Relaxed structures from a DFT study of BH3 adsorbed on hydroxylated monoclinic ZrO2(-111), with 4.5 bridging OH per nm²

They can include metastable forms and reference structures, such as a clean host or a free molecule. Learned potentials proposed many of the starting structures, and made any amorphous part.

A slab (BH15O78Zr36), relaxed in r2SCAN+rVV10 with the first 45 atoms held:
130
Lattice="11.9703 0 0 -4.9808 11.1149 0 0 0 27" pbc="T T F"
H 0.136 2.003 5.001
H 6.455 5.707 5.001
H 0.808 9.414 5
H 7.439 2.711 5.131
H 1.79 6.416 5.131
H -3.862 10.115 5.135
O -0.314 2.757 5.399
O 6.005 6.461 5.4
O 0.357 10.167 5.4
O 7.946 3.331 5.665
O 2.297 7.037 5.664
O -3.355 10.739 5.665
O 10.665 0.424 6.316
O 5.014 4.129 6.315
O -0.636 7.834 6.316
O 4.149 0.677 6.63
O 8.146 0.699 6.563
Zr 9.684 2.355 6.648
O -1.501 4.382 6.631
O 2.496 4.404 6.561
Zr 4.033 6.059 6.648
O -3.155 8.109 6.562
O 4.819 8.087 6.63
Zr -1.617 9.764 6.647
Zr 3.741 2.632 7.046
Zr -1.91 6.337 7.046
Zr 4.411 10.042 7.046
Zr 6.226 0.108 7.101
Zr 0.575 3.813 7.1
Zr 6.894 7.518 7.101
O 1.75 2.014 7.175
O 8.07 5.719 7.178
O 2.42 9.424 7.178
Zr 0.501 0.4 7.405
Zr 6.821 4.106 7.405
Zr 1.17 7.811 7.405
O 5.89 2.14 7.743
O 0.24 5.845 7.743
O 6.559 9.55 7.743
O -0.659 2.231 8.026
O 5.661 5.936 8.027
O 0.011 9.641 8.027
O 8.57 3.07 8.241
O 2.919 6.775 8.241
O -2.731 10.48 8.24
O 3.804 3.025 8.994
O -1.845 6.751 8.966
O 4.466 10.437 8.994
O 6.687 0.194 9.333
O 1.038 3.897 9.311
O 7.348 7.61 9.296
O 0.251 0.332 9.546
O 6.557 4.012 9.539
O 0.915 7.729 9.549
Zr -0.086 5.733 9.835
Zr 6.223 9.452 9.84
Zr 5.554 2.028 9.861
O 4.247 0.462 10.005
O -1.412 4.161 9.969
O 4.913 7.882 9.998
Zr 6.039 6.037 10.119
Zr -0.286 2.35 10.165
Zr 0.404 9.74 10.208
Zr 8.623 3.548 10.251
Zr 2.961 7.285 10.287
Zr -2.675 10.98 10.257
O 9.743 1.724 10.442
O 4.113 5.445 10.455
Zr -2.887 7.577 10.547
O -1.548 9.137 10.456
Zr 8.408 0.142 10.615
Zr 2.791 3.877 10.594
O 1.783 1.906 10.903
O 8.087 5.579 10.855
O 2.467 9.292 10.919
O 7.3 1.995 11.13
O 1.658 5.683 11.082
O -3.999 9.421 11.091
O -1.218 6.497 11.386
O 4.542 2.886 11.47
O 5.22 10.296 11.456
O 6.156 6.614 12.136
O -0.214 2.899 12.188
O 0.487 10.338 12.206
O 8.979 3.677 12.389
O 3.396 7.366 12.42
O -2.3 11.086 12.379
O 8.106 0.05 12.737
O 2.529 3.855 12.732
O -3.194 7.49 12.668
O 0.837 7.62 12.767
Zr 1.521 1.831 13.025
Zr 7.885 5.492 12.996
Zr 2.185 9.143 13.147
O 0.288 0.235 13.268
Zr 7.755 2.101 13.329
O 6.554 3.948 13.263
Zr 2.01 5.876 13.316
Zr -1.077 7.011 13.29
Zr -3.475 9.541 13.298
Zr 4.599 3.285 13.434
Zr 5.279 10.736 13.38
Zr 5.158 7.404 13.644
O 5.814 1.559 13.829
O 9.847 1.57 13.787
Zr -1.359 3.586 13.779
O 0.125 5.279 13.793
O -1.442 8.952 13.787
O 6.574 8.962 13.825
Zr -0.658 10.998 13.762
O 4.146 5.469 14.049
O 3.317 1.771 14.071
O -2.344 5.497 14.104
O 4.091 9.18 14.116
O 0.408 2.669 14.747
O 6.752 6.336 14.714
O 2.118 7.442 14.81
O 1.018 10.021 14.767
O 8.625 3.173 15.014
O -2.626 10.57 15.024
H 0.948 3.304 15.235
H 2.43 4.855 15.321
H 7.286 6.888 15.293
H 1.901 0.204 15.425
H 8.157 3.908 15.427
B 3.687 4.977 15.374
H 0.894 9.318 15.414
H 4.122 3.825 15.57
H 2.679 7.39 15.591
H 3.985 5.682 16.314

A slab (BH15O78Zr36), relaxed in r2SCAN+rVV10 with the first 45 atoms held:
130
Lattice="11.9703 0 0 -4.9808 11.1149 0 0 0 27" pbc="T T F"
H 0.136 2.003 5.001
H 6.455 5.707 5.001
H 0.808 9.414 5
H 7.439 2.711 5.131
H 1.79 6.416 5.131
H -3.862 10.115 5.135
O -0.314 2.757 5.399
O 6.005 6.461 5.4
O 0.357 10.167 5.4
O 7.946 3.331 5.665
O 2.297 7.037 5.664
O -3.355 10.739 5.665
O 10.665 0.424 6.316
O 5.014 4.129 6.315
O -0.636 7.834 6.316
O 4.149 0.677 6.63
O 8.146 0.699 6.563
Zr 9.684 2.355 6.648
O -1.501 4.382 6.631
O 2.496 4.404 6.561
Zr 4.033 6.059 6.648
O -3.155 8.109 6.562
O 4.819 8.087 6.63
Zr -1.617 9.764 6.647
Zr 3.741 2.632 7.046
Zr -1.91 6.337 7.046
Zr 4.411 10.042 7.046
Zr 6.226 0.108 7.101
Zr 0.575 3.813 7.1
Zr 6.894 7.518 7.101
O 1.75 2.014 7.175
O 8.07 5.719 7.178
O 2.42 9.424 7.178
Zr 0.501 0.4 7.405
Zr 6.821 4.106 7.405
Zr 1.17 7.811 7.405
O 5.89 2.14 7.743
O 0.24 5.845 7.743
O 6.559 9.55 7.743
O -0.659 2.231 8.026
O 5.661 5.936 8.027
O 0.011 9.641 8.027
O 8.57 3.07 8.241
O 2.919 6.775 8.241
O -2.731 10.48 8.24
O 3.799 3.009 8.992
O -1.855 6.712 8.985
O 4.466 10.429 8.987
O 6.683 0.202 9.326
O 1.039 3.899 9.317
O 7.352 7.599 9.314
O 0.243 0.316 9.546
O 6.563 4.019 9.544
O 0.91 7.726 9.547
Zr -0.085 5.734 9.84
Zr 6.227 9.441 9.841
Zr 5.562 2.038 9.859
O 4.247 0.465 10.029
O -1.403 4.167 10.008
O 4.917 7.874 10.011
Zr -0.278 2.341 10.168
Zr 6.035 6.042 10.169
Zr 0.384 9.754 10.184
Zr 8.622 3.553 10.258
Zr 2.967 7.267 10.258
Zr -2.68 10.96 10.263
O 9.747 1.725 10.421
O 4.089 5.437 10.413
O -1.564 9.128 10.415
Zr 8.421 0.165 10.586
Zr 2.785 3.864 10.588
Zr -2.882 7.563 10.577
O 1.789 1.871 10.883
O 8.091 5.569 10.892
O 2.448 9.296 10.878
O 7.313 2.001 11.127
O 1.655 5.7 11.106
O -4.009 9.398 11.103
O -1.121 6.576 11.43
O 5.2 10.284 11.438
O 4.563 2.912 11.454
O -0.212 2.848 12.188
O 6.088 6.518 12.203
O 0.424 10.207 12.215
O 9.006 3.654 12.403
O 3.353 7.374 12.388
O -2.316 11.035 12.399
O 8.103 0.061 12.704
O 2.448 3.768 12.693
O -3.215 7.46 12.674
Zr 1.523 1.769 13.01
Zr 7.832 5.48 13.032
Zr 2.197 9.188 13.017
O 0.261 0.17 13.24
O 0.933 7.574 13.201
O 6.617 3.844 13.336
Zr 2.111 5.804 13.315
Zr -3.56 9.483 13.314
Zr 7.874 2.105 13.351
Zr 4.566 3.301 13.415
Zr -1.054 6.973 13.361
Zr 5.265 10.666 13.373
O 5.805 1.421 13.733
O 9.873 1.522 13.77
Zr -1.299 3.586 13.796
O 4.181 5.249 13.794
Zr 4.964 7.26 13.792
O -1.493 8.906 13.83
Zr -0.728 10.887 13.839
O 0.192 5.209 13.876
O 6.497 8.898 13.854
O 3.304 1.757 14.059
O -2.323 5.496 14.097
O 3.992 9.176 14.122
O 1.067 9.87 14.734
O 0.41 2.566 14.757
O 6.71 6.285 14.763
O 8.838 3.197 15.036
O 2.977 6.863 15.019
O -2.69 10.542 15.033
B 5.8 1.635 15.203
H 0.938 3.138 15.324
H 7.218 6.894 15.308
H 1.847 0.184 15.432
H 2.522 7.612 15.421
H 1.515 10.366 15.426
H 5.348 2.762 15.493
H 8.392 3.941 15.456
H 6.948 1.539 15.644
H 5.06 0.813 15.768

A slab (BH15O78Zr36), relaxed in r2SCAN+rVV10 with the first 45 atoms held:
130
Lattice="11.9703 0 0 -4.9808 11.1149 0 0 0 27" pbc="T T F"
H 0.136 2.003 5.001
H 6.455 5.707 5.001
H 0.808 9.414 5
H 7.439 2.711 5.131
H 1.79 6.416 5.131
H -3.862 10.115 5.135
O -0.314 2.757 5.399
O 6.005 6.461 5.4
O 0.357 10.167 5.4
O 7.946 3.331 5.665
O 2.297 7.037 5.664
O -3.355 10.739 5.665
O 10.665 0.424 6.316
O 5.014 4.129 6.315
O -0.636 7.834 6.316
O 4.149 0.677 6.63
O 8.146 0.699 6.563
Zr 9.684 2.355 6.648
O -1.501 4.382 6.631
O 2.496 4.404 6.561
Zr 4.033 6.059 6.648
O -3.155 8.109 6.562
O 4.819 8.087 6.63
Zr -1.617 9.764 6.647
Zr 3.741 2.632 7.046
Zr -1.91 6.337 7.046
Zr 4.411 10.042 7.046
Zr 6.226 0.108 7.101
Zr 0.575 3.813 7.1
Zr 6.894 7.518 7.101
O 1.75 2.014 7.175
O 8.07 5.719 7.178
O 2.42 9.424 7.178
Zr 0.501 0.4 7.405
Zr 6.821 4.106 7.405
Zr 1.17 7.811 7.405
O 5.89 2.14 7.743
O 0.24 5.845 7.743
O 6.559 9.55 7.743
O -0.659 2.231 8.026
O 5.661 5.936 8.027
O 0.011 9.641 8.027
O 8.57 3.07 8.241
O 2.919 6.775 8.241
O -2.731 10.48 8.24
O 3.812 3.056 8.975
O -1.849 6.756 8.974
O 4.476 10.448 8.995
O 6.684 0.191 9.322
O 1.036 3.905 9.298
O 7.351 7.609 9.307
O 0.246 0.32 9.54
O 6.56 4.021 9.537
O 0.922 7.741 9.547
Zr -0.092 5.745 9.834
Zr 5.548 2.027 9.85
Zr 6.221 9.448 9.856
O 4.24 0.45 9.973
O -1.411 4.169 9.95
O 4.91 7.887 9.982
Zr -0.282 2.341 10.119
Zr 6.055 6.031 10.153
Zr 0.398 9.744 10.205
Zr -2.674 10.966 10.249
Zr 8.618 3.581 10.258
Zr 2.968 7.301 10.28
O 9.76 1.741 10.472
O 4.126 5.449 10.499
O -1.548 9.13 10.474
Zr 8.416 0.156 10.599
Zr 2.784 3.884 10.567
Zr -2.902 7.553 10.584
O 1.779 1.9 10.867
O 8.102 5.586 10.89
O 2.471 9.318 10.923
O 7.303 1.995 11.086
O 1.664 5.705 11.073
O -4 9.414 11.111
O 4.443 2.796 11.427
O -1.203 6.5 11.405
O 5.221 10.32 11.482
O -0.155 2.961 12.125
O 6.213 6.747 12.125
O 0.501 10.383 12.201
O 9.013 3.678 12.389
O 3.413 7.418 12.411
O -2.311 11.094 12.375
O 8.142 0.137 12.734
O 2.534 3.877 12.713
O -3.182 7.477 12.724
O 6.441 4.006 12.796
O 0.849 7.66 12.763
Zr 1.574 1.83 12.993
Zr 7.874 5.449 13.119
Zr 2.187 9.186 13.14
O 0.255 0.306 13.243
Zr 7.696 2.174 13.261
Zr 2.051 5.918 13.288
Zr -1.064 7.035 13.305
Zr -3.494 9.549 13.309
Zr 4.594 3.336 13.356
Zr 5.251 10.838 13.404
Zr -1.227 3.629 13.648
Zr 5.177 7.475 13.613
Zr -0.664 11.025 13.75
O 5.797 1.63 13.785
O 0.19 5.31 13.778
O -1.436 8.984 13.789
O 6.55 9.054 13.822
O 9.742 1.742 14.022
O 4.157 5.503 14.008
O 3.324 1.79 14.055
O -2.25 5.45 14.101
O 4.085 9.264 14.108
O 0.461 2.695 14.707
O 6.697 6.374 14.709
O 7.779 3.682 14.806
O 2.15 7.489 14.795
O 1.021 10.078 14.762
O -2.653 10.608 15.008
H 1.017 3.333 15.173
H 2.48 4.888 15.34
B 3.732 5.006 15.345
H 1.869 0.238 15.41
H 6.507 5.711 15.382
H 0.907 9.386 15.422
H 4.183 3.855 15.522
H 8.384 3.645 15.553
H 2.726 7.453 15.565
H 4.073 5.713 16.274

A slab (BH15O78Zr36), relaxed in r2SCAN+rVV10 with the first 45 atoms held:
130
Lattice="11.9703 0 0 -4.9808 11.1149 0 0 0 27" pbc="T T F"
H 0.136 2.003 5.001
H 6.455 5.707 5.001
H 0.808 9.414 5
H 7.439 2.711 5.131
H 1.79 6.416 5.131
H -3.862 10.115 5.135
O -0.314 2.757 5.399
O 6.005 6.461 5.4
O 0.357 10.167 5.4
O 7.946 3.331 5.665
O 2.297 7.037 5.664
O -3.355 10.739 5.665
O 10.665 0.424 6.316
O 5.014 4.129 6.315
O -0.636 7.834 6.316
O 4.149 0.677 6.63
O 8.146 0.699 6.563
Zr 9.684 2.355 6.648
O -1.501 4.382 6.631
O 2.496 4.404 6.561
Zr 4.033 6.059 6.648
O -3.155 8.109 6.562
O 4.819 8.087 6.63
Zr -1.617 9.764 6.647
Zr 3.741 2.632 7.046
Zr -1.91 6.337 7.046
Zr 4.411 10.042 7.046
Zr 6.226 0.108 7.101
Zr 0.575 3.813 7.1
Zr 6.894 7.518 7.101
O 1.75 2.014 7.175
O 8.07 5.719 7.178
O 2.42 9.424 7.178
Zr 0.501 0.4 7.405
Zr 6.821 4.106 7.405
Zr 1.17 7.811 7.405
O 5.89 2.14 7.743
O 0.24 5.845 7.743
O 6.559 9.55 7.743
O -0.659 2.231 8.026
O 5.661 5.936 8.027
O 0.011 9.641 8.027
O 8.57 3.07 8.241
O 2.919 6.775 8.241
O -2.731 10.48 8.24
O 3.8 3.022 8.982
O -1.859 6.712 8.987
O 4.471 10.429 8.986
O 6.68 0.2 9.319
O 1.037 3.899 9.311
O 7.354 7.595 9.325
O 0.241 0.315 9.544
O 6.565 4.025 9.547
O 0.914 7.731 9.545
Zr -0.084 5.74 9.835
Zr 6.229 9.439 9.849
Zr 5.557 2.037 9.851
O 4.242 0.461 10.011
O -1.401 4.17 10.002
O 4.922 7.873 10.016
Zr -0.281 2.341 10.156
Zr 6.047 6.039 10.2
Zr 0.379 9.754 10.18
Zr 8.62 3.571 10.258
Zr 2.973 7.271 10.257
Zr -2.682 10.958 10.26
O 9.752 1.731 10.429
O 4.099 5.436 10.434
O -1.568 9.13 10.424
Zr 8.427 0.166 10.569
Zr 2.78 3.867 10.575
Zr -2.89 7.552 10.596
O 1.774 1.874 10.882
O 8.103 5.565 10.927
O 2.45 9.305 10.875
O 7.315 1.997 11.102
O 1.661 5.709 11.1
O -4.011 9.401 11.114
O 4.511 2.866 11.429
O -1.103 6.594 11.419
O 5.205 10.298 11.448
O -0.215 2.868 12.188
O 6.115 6.553 12.224
O 0.429 10.229 12.211
O 9.033 3.636 12.395
O 3.373 7.4 12.385
O -2.321 11.047 12.399
O 8.12 0.089 12.691
O 2.45 3.773 12.686
O -3.211 7.463 12.693
Zr 1.533 1.776 13.01
Zr 2.21 9.21 13.012
O 6.542 3.852 13.093
Zr 7.854 5.433 13.12
O 0.251 0.198 13.239
O 0.963 7.596 13.198
Zr 7.831 2.119 13.292
Zr 2.136 5.819 13.309
Zr -1.02 7.007 13.342
Zr -3.568 9.485 13.316
Zr 4.551 3.32 13.377
Zr 5.257 10.712 13.387
O 5.797 1.444 13.725
Zr -1.275 3.604 13.762
O 4.184 5.261 13.783
Zr 4.983 7.289 13.782
O -1.489 8.931 13.827
Zr -0.734 10.9 13.829
O 9.823 1.563 13.908
O 0.241 5.215 13.872
O 6.49 8.933 13.87
O -2.226 5.524 14.045
O 3.306 1.762 14.07
O 3.993 9.212 14.122
O 1.067 9.898 14.727
O 0.41 2.587 14.762
O 8.522 3.539 14.811
O 6.69 6.266 14.776
O 3.004 6.885 15.017
O -2.699 10.553 15.032
B 5.846 1.682 15.189
H 0.948 3.203 15.272
H 1.835 0.195 15.427
H 2.547 7.636 15.413
H 1.517 10.379 15.428
H 5.431 2.828 15.469
H 7.182 6.733 15.456
H 7.023 1.574 15.576
H 8.22 3.495 15.72
H 5.136 0.88 15.805

A slab (H12O78Zr36), relaxed in r2SCAN+rVV10 with the first 45 atoms held:
126
Lattice="11.9703 0 0 -4.9808 11.1149 0 0 0 27" pbc="T T F"
H 0.136 2.003 5.001
H 6.455 5.707 5.001
H 0.808 9.414 5
H 7.439 2.711 5.131
H 1.79 6.416 5.131
H -3.862 10.115 5.135
O -0.314 2.757 5.399
O 6.005 6.461 5.4
O 0.357 10.167 5.4
O 7.946 3.331 5.665
O 2.297 7.037 5.664
O -3.355 10.739 5.665
O 10.665 0.424 6.316
O 5.014 4.129 6.315
O -0.636 7.834 6.316
O 4.149 0.677 6.63
O 8.146 0.699 6.563
Zr 9.684 2.355 6.648
O -1.501 4.382 6.631
O 2.496 4.404 6.561
Zr 4.033 6.059 6.648
O -3.155 8.109 6.562
O 4.819 8.087 6.63
Zr -1.617 9.764 6.647
Zr 3.741 2.632 7.046
Zr -1.91 6.337 7.046
Zr 4.411 10.042 7.046
Zr 6.226 0.108 7.101
Zr 0.575 3.813 7.1
Zr 6.894 7.518 7.101
O 1.75 2.014 7.175
O 8.07 5.719 7.178
O 2.42 9.424 7.178
Zr 0.501 0.4 7.405
Zr 6.821 4.106 7.405
Zr 1.17 7.811 7.405
O 5.89 2.14 7.743
O 0.24 5.845 7.743
O 6.559 9.55 7.743
O -0.659 2.231 8.026
O 5.661 5.936 8.027
O 0.011 9.641 8.027
O 8.57 3.07 8.241
O 2.919 6.775 8.241
O -2.731 10.48 8.24
O 3.806 3.019 8.991
O -1.846 6.749 8.969
O 4.465 10.431 8.996
O 6.688 0.195 9.333
O 1.032 3.895 9.306
O 7.352 7.612 9.304
O 0.249 0.326 9.545
O 6.557 4.009 9.541
O 0.913 7.733 9.545
Zr -0.094 5.736 9.833
Zr 6.227 9.451 9.844
Zr 5.559 2.026 9.861
O 4.247 0.467 10.009
O -1.411 4.158 9.977
O 4.917 7.881 9.994
Zr 6.041 6.037 10.123
Zr -0.289 2.343 10.165
Zr 0.403 9.744 10.214
Zr 8.623 3.543 10.255
Zr 2.963 7.293 10.271
Zr -2.675 10.979 10.26
O 9.742 1.719 10.438
O 4.109 5.445 10.445
O -1.547 9.139 10.461
Zr 8.411 0.136 10.623
Zr 2.782 3.876 10.571
Zr -2.884 7.575 10.56
O 1.78 1.899 10.893
O 8.094 5.575 10.855
O 2.463 9.294 10.917
O 7.298 1.986 11.135
O 1.66 5.69 11.063
O -3.992 9.424 11.103
O -1.208 6.498 11.394
O 4.541 2.908 11.469
O 5.223 10.293 11.46
O 6.151 6.592 12.139
O -0.215 2.881 12.193
O 0.484 10.349 12.21
O 2.694 0.002 12.395
O 8.981 3.66 12.39
O 3.388 7.369 12.396
O 8.103 0.031 12.747
O 2.484 3.837 12.693
O -3.19 7.479 12.676
O 0.842 7.627 12.761
Zr 1.527 1.824 13.026
Zr 7.897 5.483 12.996
Zr 2.185 9.138 13.149
O 6.557 3.948 13.248
O 0.289 0.219 13.269
Zr 7.741 2.089 13.336
Zr 2.049 5.868 13.256
Zr -1.055 7.006 13.304
Zr -3.485 9.533 13.313
Zr 4.57 3.367 13.405
Zr 5.285 10.694 13.393
Zr 5.104 7.292 13.661
O 9.842 1.545 13.796
O 5.803 1.573 13.845
Zr -1.361 3.56 13.778
O 0.178 5.275 13.83
O -1.444 8.948 13.794
O 6.582 8.929 13.848
Zr -0.651 11.032 13.769
O 4.077 5.406 14.034
O 3.314 1.852 14.119
O -2.317 5.476 14.094
O 4.09 9.128 14.118
O 6.768 6.295 14.727
O 0.392 2.629 14.76
O 2.121 7.381 14.82
O 1.011 10.009 14.77
O 8.618 3.169 15.015
O -2.604 10.598 15.023
H 7.293 6.935 15.218
H 0.905 3.252 15.285
H 1.921 0.232 15.425
H 8.158 3.916 15.415
H 0.852 9.289 15.392
H 2.745 7.374 15.552
